Relaxed crystal structures

SrCu2S2 (I41/amd), relaxed in r2SCAN:
{"group": "I4_1/amd", "origin": 2, "cell": {"a": 6.073, "c": 11.984}, "sites": [["Sr", "4a", 0, 0.75, 0.125], ["Cu", "8d", 0, 0, 0.5], ["S", "8e", 0, 0.25, 0.1238]]}

BaCu2S2 (I41/amd), relaxed in r2SCAN:
{"group": "I4_1/amd", "origin": 2, "cell": {"a": 6.396, "c": 12.22}, "sites": [["Ba", "4a", 0, 0.75, 0.125], ["Cu", "8d", 0, 0, 0.5], ["S", "8e", 0, 0.25, 0.1337]]}
